Relaxed structures from a DFT study of Mo(NH3)Cl2 adsorbed on Mo/N-terminated β-Mo2N(001)

They can include metastable forms and reference structures, such as a clean host or a free molecule. Learned potentials proposed many of the starting structures, and made any amorphous part.

A slab (Cl2H3Mo73N37), relaxed in rev-vdW-DF2 with the first 72 atoms held:
115
Lattice="12.0037 0 0 -3.0009 9.0027 0 0 0 27.5" pbc="T T F"
Mo 1.511 1.5 6
Mo 7.512 1.5 6
Mo -1.49 4.501 6
Mo 4.511 4.501 6
Mo 1.51 7.502 6
Mo 7.512 7.502 6
N 0.01 0 6.094
N 6.012 0 6.094
N 3.011 3.001 6.094
N 9.013 3.001 6.094
N 0.01 6.002 6.094
N 6.012 6.002 6.094
Mo 4.511 1.5 6.189
Mo 10.513 1.5 6.189
Mo 1.511 4.501 6.189
Mo 7.512 4.501 6.189
Mo -1.49 7.502 6.189
Mo 4.511 7.502 6.189
Mo 3.011 0 7.997
Mo 9.013 0 7.997
Mo 0.01 3.001 7.997
Mo 6.012 3.001 7.997
Mo 3.011 6.002 7.997
Mo 9.013 6.002 7.997
N 1.511 1.5 8.091
N 7.512 1.5 8.091
N -1.49 4.501 8.091
N 4.511 4.501 8.091
N 1.51 7.502 8.091
N 7.512 7.502 8.091
Mo 0.01 0 8.185
Mo 6.012 0 8.185
Mo 3.011 3.001 8.185
Mo 9.013 3.001 8.185
Mo 0.01 6.002 8.185
Mo 6.012 6.002 8.185
Mo 4.511 1.5 9.993
Mo 10.513 1.5 9.993
Mo 1.511 4.501 9.993
Mo 7.512 4.501 9.993
Mo -1.49 7.502 9.993
Mo 4.511 7.502 9.993
N 3.011 0 10.088
N 9.013 0 10.088
N 0.01 3.001 10.088
N 6.012 3.001 10.088
N 3.011 6.002 10.088
N 9.013 6.002 10.088
Mo 1.511 1.5 10.182
Mo 7.512 1.5 10.182
Mo -1.49 4.501 10.182
Mo 4.511 4.501 10.182
Mo 1.51 7.502 10.182
Mo 7.512 7.502 10.182
Mo 0.01 0 11.99
Mo 6.012 0 11.99
Mo 3.011 3.001 11.99
Mo 9.013 3.001 11.99
Mo 0.01 6.002 11.99
Mo 6.012 6.002 11.99
N 4.511 1.5 12.084
N 10.513 1.5 12.084
N 1.511 4.501 12.084
N 7.512 4.501 12.084
N -1.49 7.502 12.084
N 4.511 7.502 12.084
Mo 3.011 0 12.178
Mo 9.013 0 12.178
Mo 0.01 3.001 12.178
Mo 6.012 3.001 12.178
Mo 3.011 6.002 12.178
Mo 9.013 6.002 12.178
N 0.008 0 14.05
Mo 1.482 1.533 14.033
N 3.005 3 14.044
N -0.01 6.014 14.045
Mo 1.541 7.475 14.041
N 3.007 8.994 14.041
N 9.008 2.997 14.07
N 6.022 5.985 14.066
Mo 4.558 1.545 14.244
Mo 7.478 1.492 14.175
Mo 1.51 4.529 14.249
Mo 4.512 4.456 14.175
Mo 10.491 4.522 14.169
Mo -1.57 7.436 14.229
Mo 4.509 7.474 14.25
Mo 7.531 7.492 14.172
Mo 10.528 1.518 14.265
Mo 7.535 4.517 14.264
Mo 9.035 0.007 15.966
Mo 0.014 3.003 15.961
Mo -0.018 5.967 16.04
Mo 3.007 6.017 15.955
Mo 9.021 6.019 15.995
Mo 6.036 0.077 16.107
N 1.451 1.52 16.138
Mo 5.959 2.938 16.051
Mo 3.094 3.034 16.109
Mo 9.046 3.005 16.063
Mo 6.011 6.028 16.054
Mo 8.967 8.978 16.052
N 1.516 7.448 16.155
Mo 3.101 0.098 16.25
N 7.578 1.52 16.315
N 4.547 4.556 16.327
N 10.495 4.511 16.362
N 7.505 7.49 16.369
Mo 4.148 1.146 17.963
Cl 2.703 3.01 18.569
Cl 3.014 8.71 18.572
H 2.263 0.303 19.8
N 3.284 0.3 19.878
H 0.591 8.335 20.011
H 3.537 0.835 20.715

A slab (Cl2H3Mo73N37), relaxed in rev-vdW-DF2 with the first 72 atoms held:
115
Lattice="12.0037 0 0 -3.0009 9.0027 0 0 0 27.5" pbc="T T F"
Mo 1.511 1.5 6
Mo 7.512 1.5 6
Mo -1.49 4.501 6
Mo 4.511 4.501 6
Mo 1.51 7.502 6
Mo 7.512 7.502 6
N 0.01 0 6.094
N 6.012 0 6.094
N 3.011 3.001 6.094
N 9.013 3.001 6.094
N 0.01 6.002 6.094
N 6.012 6.002 6.094
Mo 4.511 1.5 6.189
Mo 10.513 1.5 6.189
Mo 1.511 4.501 6.189
Mo 7.512 4.501 6.189
Mo -1.49 7.502 6.189
Mo 4.511 7.502 6.189
Mo 3.011 0 7.997
Mo 9.013 0 7.997
Mo 0.01 3.001 7.997
Mo 6.012 3.001 7.997
Mo 3.011 6.002 7.997
Mo 9.013 6.002 7.997
N 1.511 1.5 8.091
N 7.512 1.5 8.091
N -1.49 4.501 8.091
N 4.511 4.501 8.091
N 1.51 7.502 8.091
N 7.512 7.502 8.091
Mo 0.01 0 8.185
Mo 6.012 0 8.185
Mo 3.011 3.001 8.185
Mo 9.013 3.001 8.185
Mo 0.01 6.002 8.185
Mo 6.012 6.002 8.185
Mo 4.511 1.5 9.993
Mo 10.513 1.5 9.993
Mo 1.511 4.501 9.993
Mo 7.512 4.501 9.993
Mo -1.49 7.502 9.993
Mo 4.511 7.502 9.993
N 3.011 0 10.088
N 9.013 0 10.088
N 0.01 3.001 10.088
N 6.012 3.001 10.088
N 3.011 6.002 10.088
N 9.013 6.002 10.088
Mo 1.511 1.5 10.182
Mo 7.512 1.5 10.182
Mo -1.49 4.501 10.182
Mo 4.511 4.501 10.182
Mo 1.51 7.502 10.182
Mo 7.512 7.502 10.182
Mo 0.01 0 11.99
Mo 6.012 0 11.99
Mo 3.011 3.001 11.99
Mo 9.013 3.001 11.99
Mo 0.01 6.002 11.99
Mo 6.012 6.002 11.99
N 4.511 1.5 12.084
N 10.513 1.5 12.084
N 1.511 4.501 12.084
N 7.512 4.501 12.084
N -1.49 7.502 12.084
N 4.511 7.502 12.084
Mo 3.011 0 12.178
Mo 9.013 0 12.178
Mo 0.01 3.001 12.178
Mo 6.012 3.001 12.178
Mo 3.011 6.002 12.178
Mo 9.013 6.002 12.178
N 11.995 0.014 14.041
N 6.015 6.003 14.043
N 3.026 8.981 14.047
Mo 1.519 1.513 14.116
N 3.023 2.991 14.063
N 9.014 3.004 14.051
Mo -1.492 4.52 14.149
Mo 4.504 4.489 14.116
N -0.001 6.01 14.071
Mo 4.511 1.489 14.246
Mo 7.526 1.487 14.151
Mo 10.463 1.46 14.246
Mo 1.501 7.493 14.153
Mo 4.561 7.542 14.246
Mo 7.504 7.51 14.156
Mo 1.523 4.49 14.251
Mo 7.512 4.503 14.253
Mo -1.49 7.513 14.252
Mo 5.989 0.047 16.035
Mo 9.012 0.003 15.978
Mo -0.017 3 16.021
Mo 6.022 2.997 15.974
Mo 8.964 3.009 16.043
Mo 3.023 6.017 16.021
Mo 6.052 6.01 16.04
Mo 9.014 6.003 15.985
Mo 0.011 8.992 15.972
Mo 9.015 8.959 16.034
Mo 0.083 5.944 16.093
N 1.519 1.428 16.226
Mo 2.897 3.106 16.235
N 4.595 4.48 16.223
N 7.52 1.483 16.341
N 10.462 4.521 16.272
N 1.513 7.539 16.283
N 7.507 7.512 16.343
Mo 1.729 4.282 17.908
Cl -0.088 2.808 18.489
Cl 3.213 6.089 18.491
H 2.274 2.573 20.036
N 2.416 3.584 19.958
H 3.414 3.783 20.075
H 1.911 4.034 20.729

A slab (Cl2H3Mo73N37), relaxed in rev-vdW-DF2 with the first 72 atoms held:
115
Lattice="12.0037 0 0 -3.0009 9.0027 0 0 0 27.5" pbc="T T F"
Mo 1.511 1.5 6
Mo 7.512 1.5 6
Mo -1.49 4.501 6
Mo 4.511 4.501 6
Mo 1.51 7.502 6
Mo 7.512 7.502 6
N 0.01 0 6.094
N 6.012 0 6.094
N 3.011 3.001 6.094
N 9.013 3.001 6.094
N 0.01 6.002 6.094
N 6.012 6.002 6.094
Mo 4.511 1.5 6.189
Mo 10.513 1.5 6.189
Mo 1.511 4.501 6.189
Mo 7.512 4.501 6.189
Mo -1.49 7.502 6.189
Mo 4.511 7.502 6.189
Mo 3.011 0 7.997
Mo 9.013 0 7.997
Mo 0.01 3.001 7.997
Mo 6.012 3.001 7.997
Mo 3.011 6.002 7.997
Mo 9.013 6.002 7.997
N 1.511 1.5 8.091
N 7.512 1.5 8.091
N -1.49 4.501 8.091
N 4.511 4.501 8.091
N 1.51 7.502 8.091
N 7.512 7.502 8.091
Mo 0.01 0 8.185
Mo 6.012 0 8.185
Mo 3.011 3.001 8.185
Mo 9.013 3.001 8.185
Mo 0.01 6.002 8.185
Mo 6.012 6.002 8.185
Mo 4.511 1.5 9.993
Mo 10.513 1.5 9.993
Mo 1.511 4.501 9.993
Mo 7.512 4.501 9.993
Mo -1.49 7.502 9.993
Mo 4.511 7.502 9.993
N 3.011 0 10.088
N 9.013 0 10.088
N 0.01 3.001 10.088
N 6.012 3.001 10.088
N 3.011 6.002 10.088
N 9.013 6.002 10.088
Mo 1.511 1.5 10.182
Mo 7.512 1.5 10.182
Mo -1.49 4.501 10.182
Mo 4.511 4.501 10.182
Mo 1.51 7.502 10.182
Mo 7.512 7.502 10.182
Mo 0.01 0 11.99
Mo 6.012 0 11.99
Mo 3.011 3.001 11.99
Mo 9.013 3.001 11.99
Mo 0.01 6.002 11.99
Mo 6.012 6.002 11.99
N 4.511 1.5 12.084
N 10.513 1.5 12.084
N 1.511 4.501 12.084
N 7.512 4.501 12.084
N -1.49 7.502 12.084
N 4.511 7.502 12.084
Mo 3.011 0 12.178
Mo 9.013 0 12.178
Mo 0.01 3.001 12.178
Mo 6.012 3.001 12.178
Mo 3.011 6.002 12.178
Mo 9.013 6.002 12.178
N 6.008 0.004 14.036
N 9.03 2.988 14.045
Mo 7.489 1.502 14.066
N 2.99 3.017 14.051
Mo 4.522 4.528 14.15
N 0.015 6.004 14.062
N 6 6.005 14.053
Mo 7.532 7.457 14.108
N -2.989 8.997 14.053
Mo 1.495 1.508 14.165
Mo 4.495 1.534 14.243
Mo 10.57 1.547 14.234
Mo -1.471 4.484 14.166
Mo 7.519 4.476 14.239
Mo 1.533 7.52 14.152
Mo 1.482 4.482 14.264
Mo -1.49 7.5 14.256
Mo 4.477 7.49 14.3
Mo -0.002 2.98 15.986
Mo 3.031 2.971 16.038
Mo 6.022 2.996 15.966
Mo 9.024 3.067 16.041
Mo 9.017 5.995 15.984
Mo -0.024 8.987 15.972
Mo 0.048 0.018 16.052
Mo -0.036 6.009 16.054
Mo 2.987 5.973 16.078
Mo 6.001 5.99 16.111
Mo 2.988 8.998 16.117
Mo 6.01 8.974 16.092
N 7.542 1.569 16.169
N 7.612 7.486 16.233
N 4.531 4.445 16.277
N 1.436 7.51 16.261
N 1.517 1.523 16.354
N -1.465 4.496 16.358
Mo 4.662 7.652 17.595
Cl 5.897 0.353 18.569
Cl 3.017 5.846 18.552
N 5.476 7.81 19.694
H 6.415 7.408 19.754
H 5.527 8.792 19.98
H 4.868 7.314 20.353

A slab (Cl2H3Mo73N37), relaxed in rev-vdW-DF2 with the first 72 atoms held:
115
Lattice="12.0037 0 0 -3.0009 9.0027 0 0 0 27.5" pbc="T T F"
Mo 1.511 1.5 6
Mo 7.512 1.5 6
Mo -1.49 4.501 6
Mo 4.511 4.501 6
Mo 1.51 7.502 6
Mo 7.512 7.502 6
N 0.01 0 6.094
N 6.012 0 6.094
N 3.011 3.001 6.094
N 9.013 3.001 6.094
N 0.01 6.002 6.094
N 6.012 6.002 6.094
Mo 4.511 1.5 6.189
Mo 10.513 1.5 6.189
Mo 1.511 4.501 6.189
Mo 7.512 4.501 6.189
Mo -1.49 7.502 6.189
Mo 4.511 7.502 6.189
Mo 3.011 0 7.997
Mo 9.013 0 7.997
Mo 0.01 3.001 7.997
Mo 6.012 3.001 7.997
Mo 3.011 6.002 7.997
Mo 9.013 6.002 7.997
N 1.511 1.5 8.091
N 7.512 1.5 8.091
N -1.49 4.501 8.091
N 4.511 4.501 8.091
N 1.51 7.502 8.091
N 7.512 7.502 8.091
Mo 0.01 0 8.185
Mo 6.012 0 8.185
Mo 3.011 3.001 8.185
Mo 9.013 3.001 8.185
Mo 0.01 6.002 8.185
Mo 6.012 6.002 8.185
Mo 4.511 1.5 9.993
Mo 10.513 1.5 9.993
Mo 1.511 4.501 9.993
Mo 7.512 4.501 9.993
Mo -1.49 7.502 9.993
Mo 4.511 7.502 9.993
N 3.011 0 10.088
N 9.013 0 10.088
N 0.01 3.001 10.088
N 6.012 3.001 10.088
N 3.011 6.002 10.088
N 9.013 6.002 10.088
Mo 1.511 1.5 10.182
Mo 7.512 1.5 10.182
Mo -1.49 4.501 10.182
Mo 4.511 4.501 10.182
Mo 1.51 7.502 10.182
Mo 7.512 7.502 10.182
Mo 0.01 0 11.99
Mo 6.012 0 11.99
Mo 3.011 3.001 11.99
Mo 9.013 3.001 11.99
Mo 0.01 6.002 11.99
Mo 6.012 6.002 11.99
N 4.511 1.5 12.084
N 10.513 1.5 12.084
N 1.511 4.501 12.084
N 7.512 4.501 12.084
N -1.49 7.502 12.084
N 4.511 7.502 12.084
Mo 3.011 0 12.178
Mo 9.013 0 12.178
Mo 0.01 3.001 12.178
Mo 6.012 3.001 12.178
Mo 3.011 6.002 12.178
Mo 9.013 6.002 12.178
N 0.016 0.001 14.044
Mo 1.539 1.468 14.033
N 3.014 3.001 14.05
N 9.016 3.01 14.042
Mo 10.483 4.529 14.041
N 0.03 5.99 14.045
N 6.017 0.004 14.07
N 6.002 6.019 14.066
Mo 7.547 1.509 14.175
Mo 10.466 1.456 14.244
Mo 4.493 4.511 14.172
Mo 1.59 4.568 14.229
Mo -1.49 7.474 14.249
Mo 1.533 7.482 14.169
Mo 7.512 7.548 14.175
Mo 4.497 1.483 14.265
Mo 7.514 4.53 14.25
Mo 4.489 7.487 14.264
Mo 5.99 2.993 15.966
Mo 0.038 6.037 16.04
Mo 3.003 5.985 15.995
Mo 9.017 5.987 15.955
Mo 0.006 9.001 15.961
Mo 9.066 0.063 16.051
N 1.57 1.481 16.138
Mo 8.989 2.924 16.107
Mo 3.056 3.026 16.052
Mo 6.013 5.976 16.054
Mo 2.977 8.999 16.063
Mo 8.929 8.97 16.109
Mo -0.08 2.903 16.25
N -1.495 4.556 16.155
N 7.447 1.481 16.315
N 7.477 7.448 16.327
N 4.519 4.514 16.369
N 1.529 7.493 16.362
Mo 10.877 1.855 17.963
Cl 9.01 3.293 18.572
Cl -2.681 8.995 18.569
H 0.76 2.725 19.783
N -0.259 2.701 19.877
H -0.589 3.659 20.027
H -0.485 2.15 20.711

A slab (Cl2H3Mo73N37), relaxed in rev-vdW-DF2 with the first 72 atoms held:
115
Lattice="12.0037 0 0 -3.0009 9.0027 0 0 0 27.5" pbc="T T F"
Mo 1.511 1.5 6
Mo 7.512 1.5 6
Mo -1.49 4.501 6
Mo 4.511 4.501 6
Mo 1.51 7.502 6
Mo 7.512 7.502 6
N 0.01 0 6.094
N 6.012 0 6.094
N 3.011 3.001 6.094
N 9.013 3.001 6.094
N 0.01 6.002 6.094
N 6.012 6.002 6.094
Mo 4.511 1.5 6.189
Mo 10.513 1.5 6.189
Mo 1.511 4.501 6.189
Mo 7.512 4.501 6.189
Mo -1.49 7.502 6.189
Mo 4.511 7.502 6.189
Mo 3.011 0 7.997
Mo 9.013 0 7.997
Mo 0.01 3.001 7.997
Mo 6.012 3.001 7.997
Mo 3.011 6.002 7.997
Mo 9.013 6.002 7.997
N 1.511 1.5 8.091
N 7.512 1.5 8.091
N -1.49 4.501 8.091
N 4.511 4.501 8.091
N 1.51 7.502 8.091
N 7.512 7.502 8.091
Mo 0.01 0 8.185
Mo 6.012 0 8.185
Mo 3.011 3.001 8.185
Mo 9.013 3.001 8.185
Mo 0.01 6.002 8.185
Mo 6.012 6.002 8.185
Mo 4.511 1.5 9.993
Mo 10.513 1.5 9.993
Mo 1.511 4.501 9.993
Mo 7.512 4.501 9.993
Mo -1.49 7.502 9.993
Mo 4.511 7.502 9.993
N 3.011 0 10.088
N 9.013 0 10.088
N 0.01 3.001 10.088
N 6.012 3.001 10.088
N 3.011 6.002 10.088
N 9.013 6.002 10.088
Mo 1.511 1.5 10.182
Mo 7.512 1.5 10.182
Mo -1.49 4.501 10.182
Mo 4.511 4.501 10.182
Mo 1.51 7.502 10.182
Mo 7.512 7.502 10.182
Mo 0.01 0 11.99
Mo 6.012 0 11.99
Mo 3.011 3.001 11.99
Mo 9.013 3.001 11.99
Mo 0.01 6.002 11.99
Mo 6.012 6.002 11.99
N 4.511 1.5 12.084
N 10.513 1.5 12.084
N 1.511 4.501 12.084
N 7.512 4.501 12.084
N -1.49 7.502 12.084
N 4.511 7.502 12.084
Mo 3.011 0 12.178
Mo 9.013 0 12.178
Mo 0.01 3.001 12.178
Mo 6.012 3.001 12.178
Mo 3.011 6.002 12.178
Mo 9.013 6.002 12.178
N 11.994 0.012 14.044
Mo 1.541 1.473 14.041
N 3.007 2.992 14.041
N 9.011 3.001 14.05
Mo 10.485 4.534 14.033
N 0.004 6.001 14.044
N 6.007 5.998 14.07
N 3.021 8.986 14.066
Mo 10.435 1.434 14.229
Mo 4.509 1.472 14.25
Mo 7.531 1.49 14.172
Mo 1.558 4.546 14.244
Mo 4.477 4.493 14.175
Mo -1.491 7.53 14.249
Mo 1.511 7.457 14.174
Mo 7.49 7.522 14.169
Mo 7.527 4.519 14.265
Mo 4.534 7.518 14.264
Mo 3.007 0.015 15.955
Mo 9.021 0.017 15.995
Mo 6.034 3.008 15.966
Mo 9.017 6.004 15.961
Mo 8.985 8.968 16.04
Mo 6.011 0.027 16.054
Mo 8.967 2.976 16.052
Mo 3.035 3.078 16.107
N 10.453 4.52 16.139
Mo 2.958 5.939 16.051
Mo 0.093 6.035 16.109
Mo 6.045 6.006 16.063
N 1.516 1.446 16.155
Mo 0.101 3.099 16.251
N 4.577 4.521 16.315
N 1.546 7.556 16.326
N 7.505 1.488 16.369
N 7.494 7.511 16.362
Mo 1.149 4.149 17.962
Cl 3.014 2.708 18.572
Cl -0.299 6.011 18.569
H -0.732 3.335 19.822
N 0.29 3.303 19.88
H 0.573 2.326 19.994
H 0.573 3.818 20.72
